Relaxed structures: MgTe/CdTe on MgTe(110)

Each layer is strained to the substrate's lattice, and an alloy is one quasirandom cell.

A superlattice of the two layers (Cd8Mg8Te16), relaxed in r2SCAN:
32
Lattice="4.5622 0 0 0 6.452 0 0 0 36.9293" pbc="T T T"
Mg 0 0.003 1.168
Te 2.281 4.863 1.186
Te 0 1.622 3.438
Mg 2.281 3.227 3.442
Mg 0 0.003 5.711
Te 2.281 4.846 5.714
Te 0 1.619 7.986
Mg 2.281 3.228 7.988
Mg 0 0.002 10.261
Te 2.281 4.845 10.263
Te 0 1.62 12.535
Mg 2.281 3.229 12.538
Mg 0 0.001 14.807
Te 2.281 4.848 14.811
Te 0 1.637 17.063
Mg 2.281 3.229 17.081
Cd 0 0.013 19.387
Te 2.281 4.803 19.375
Te 0 1.588 21.732
Cd 2.281 3.24 21.73
Cd 0 0.012 24.076
Te 2.281 4.815 24.074
Te 0 1.59 26.418
Cd 2.281 3.239 26.417
Cd 0 0.013 28.761
Te 2.281 4.816 28.76
Te 0 1.589 31.104
Cd 2.281 3.238 31.102
Cd 0 0.014 33.449
Te 2.281 4.814 33.446
Te 0 1.577 35.804
Cd 2.281 3.239 35.792
